Relaxed crystal structures

Mn3Bi2Sb (P63/mmc), relaxed in r2SCAN:
{"group": "P6_3/mmc", "cell": {"a": 4.246, "c": 18.026}, "sites": [["Mn", "2a", 0, 0, 0], ["Mn", "4e", 0, 0, 0.17], ["Sb", "2c", "1/3", "2/3", 0.25], ["Bi", "4f", "1/3", "2/3", 0.5841]]}

Mn3Co2Ni (P-3m1), relaxed in r2SCAN:
{"group": "P-3m1", "cell": {"a": 4.055, "c": 4.968}, "sites": [["Ni", "1a", 0, 0, 0], ["Co", "2d", "1/3", "2/3", 0.3313], ["Mn", "1b", 0, 0, 0.5], ["Mn", "2d", "1/3", "2/3", 0.8285]]}

Mn3CoNi2 (P-3m1), relaxed in r2SCAN:
{"group": "P-3m1", "cell": {"a": 4.095, "c": 5.016}, "sites": [["Co", "1a", 0, 0, 0], ["Ni", "2d", "1/3", "2/3", 0.3356], ["Mn", "1b", 0, 0, 0.5], ["Mn", "2d", "1/3", "2/3", 0.8369]]}

Mn3CoPd2 (P-3m1), relaxed in r2SCAN:
{"group": "P-3m1", "cell": {"a": 4.293, "c": 5.277}, "sites": [["Co", "1a", 0, 0, 0], ["Pd", "2d", "1/3", "2/3", 0.335], ["Mn", "1b", 0, 0, 0.5], ["Mn", "2d", "1/3", "2/3", 0.8445]]}

Mn3RhPd2 (C2/m), relaxed in r2SCAN:
{"group": "C2/m", "cell": {"a": 8.193, "b": 4.032, "c": 5.382, "beta": 102.08}, "sites": [["Mn", "2a", 0, 0, 0], ["Mn", "4i", 0.3334, 0, 0.6619], ["Rh", "2c", 0, 0, 0.5], ["Pd", "4i", 0.3334, 0, 0.166]]}

Mn3Ni2Rh (P-3m1), relaxed in r2SCAN:
{"group": "P-3m1", "cell": {"a": 4.188, "c": 5.141}, "sites": [["Rh", "1a", 0, 0, 0], ["Ni", "2d", "1/3", "2/3", 0.3336], ["Mn", "1b", 0, 0, 0.5], ["Mn", "2d", "1/3", "2/3", 0.8248]]}

Mn3Ni2Cu (P-3m1), relaxed in r2SCAN:
{"group": "P-3m1", "cell": {"a": 4.142, "c": 5.079}, "sites": [["Cu", "1a", 0, 0, 0], ["Ni", "2d", "1/3", "2/3", 0.3345], ["Mn", "1b", 0, 0, 0.5], ["Mn", "2d", "1/3", "2/3", 0.8305]]}

Mn3Ni2Zn (P-3m1), relaxed in r2SCAN:
{"group": "P-3m1", "cell": {"a": 4.171, "c": 5.134}, "sites": [["Zn", "1a", 0, 0, 0], ["Ni", "2d", "1/3", "2/3", 0.3353], ["Mn", "1b", 0, 0, 0.5], ["Mn", "2d", "1/3", "2/3", 0.8255]]}

Mn3Ni2Zn (C2/m), relaxed in r2SCAN:
{"group": "C2/m", "cell": {"a": 8.335, "b": 3.527, "c": 5.285, "beta": 105.24}, "sites": [["Mn", "2a", 0, 0, 0], ["Mn", "4i", 0.3321, 0, 0.1743], ["Ni", "4i", 0.3344, 0, 0.6687], ["Zn", "2c", 0, 0, 0.5]]}

Mn3Ni2Zn (P4/mmm), relaxed in r2SCAN:
{"group": "P4/mmm", "cell": {"a": 2.908, "c": 9.263}, "sites": [["Zn", "1a", 0, 0, 0], ["Mn", "2h", 0.5, 0.5, 0.1798], ["Ni", "2g", 0, 0, 0.3405], ["Mn", "1d", 0.5, 0.5, 0.5]]}
